Computed properties of SrMg5Sb4 (P-3m1)

SrMg5Sb4 was modelled from SrMg5P4 (P-3m1; itself a constructed crystal) by replacing P by Sb.

How was it computed?
VASP relaxed the cell in r2SCAN, with PBE PAW potentials (Mg, Sr_sv, Sb), a 450 eV cutoff, Gaussian smearing of 0.02 eV. A copy was also relaxed with PBEsol (VASP).

Computing times, on virtual CPUs of a shared AMD EPYC server
Method | k-points | One run
r2SCAN (VASP) | 7×7×2 | 4.6 min on 1 CPU
PBEsol (VASP) | 7×7×2 | 80 s on 1 CPU
r2SCAN+rVV10 (VASP) | 7×7×2 | 7.4 min on 1 CPU
rMS-RPBEl (VASP) | 7×7×2 | 3.2 min on 1 CPU
B3PW91 (VASP) | 4×4×1 | 3 min on 2 CPUs
HSE06 (VASP) | 4×4×1 | 3.3 min on 2 CPUs
One run is the wall time to compute the 10-atom cell from scratch, at fixed geometry with those k-points, plus any analysis of its bands, orbitals and charges, which differs between methods.

Spin-orbit coupling is left out of the properties listed below, though the crystal holds Sb. For the thermal conductivity, force constants were fitted to randomly displaced supercells, with k-meshes of their own, for the phonons' Boltzmann equation with three-phonon, four-phonon and isotope scattering. The crystal is perfect, ordered and at its 0 K volume, and conduction and scattering by electrons are left out. With r2SCAN or PBEsol, half of about 90 measured crystals came within a fifth and nine in ten within a factor of 2, not counting the softest and most anharmonic, for which no value is given. Heat that tunnels between modes is added, by Wigner's formula. Where no program gave Born charges under r2SCAN, PBEsol's were used, which in eleven tests changed a value by up to 4%. Where vibrations are sensitive to thermal motion, as here, PBEsol has typically come out a sixth too low. A random alloy can conduct several times less than an ordered one, and tens of times less if its masses differ widely. A learned potential lacks long-range dipole forces, and is typically 10 to 25% from DFT.

Where are the atoms?
{"space_group": "P-3m1 (No. 164)", "abc_angstrom": [4.646, 4.646, 15.131], "angles": [90, 90, 120], "sites": [["Mg", "1b", 0, 0, 0.5], ["Mg", "2d", 0.3333, 0.6667, 0.1976], ["Mg", "2d", 0.6667, 0.3333, 0.3279], ["Sb", "2d", 0.3333, 0.6667, 0.3911], ["Sb", "2d", 0.6667, 0.3333, 0.1359], ["Sr", "1a", 0, 0, 0]]}

What is known of its stability?
At 0 K, r2SCAN finds no imaginary vibration at the zone centre.

What does the calculation predict?
Property | Method and value
Band gap (eV) | r2SCAN gives 0.78, PBEsol gives 0.31
Formation energy (eV/atom) | r2SCAN gives −0.702, PBEsol gives −0.561
Volume per atom (Å³) | r2SCAN gives 28.28, PBEsol gives 27.75
Mean lattice thermal conductivity at 300 K (W/(m K)) | r2SCAN gives 1.41

In r2SCAN the gap is indirect; the valence edge is mainly Sb p. The hybrid B3PW91 in the program VASP disagrees on the band gap, giving 1.29 eV. The machine-learned potential PET-OMat-S+D3(BJ) disagrees on the mean lattice thermal conductivity at 300 K, giving 1.77 W/(m K).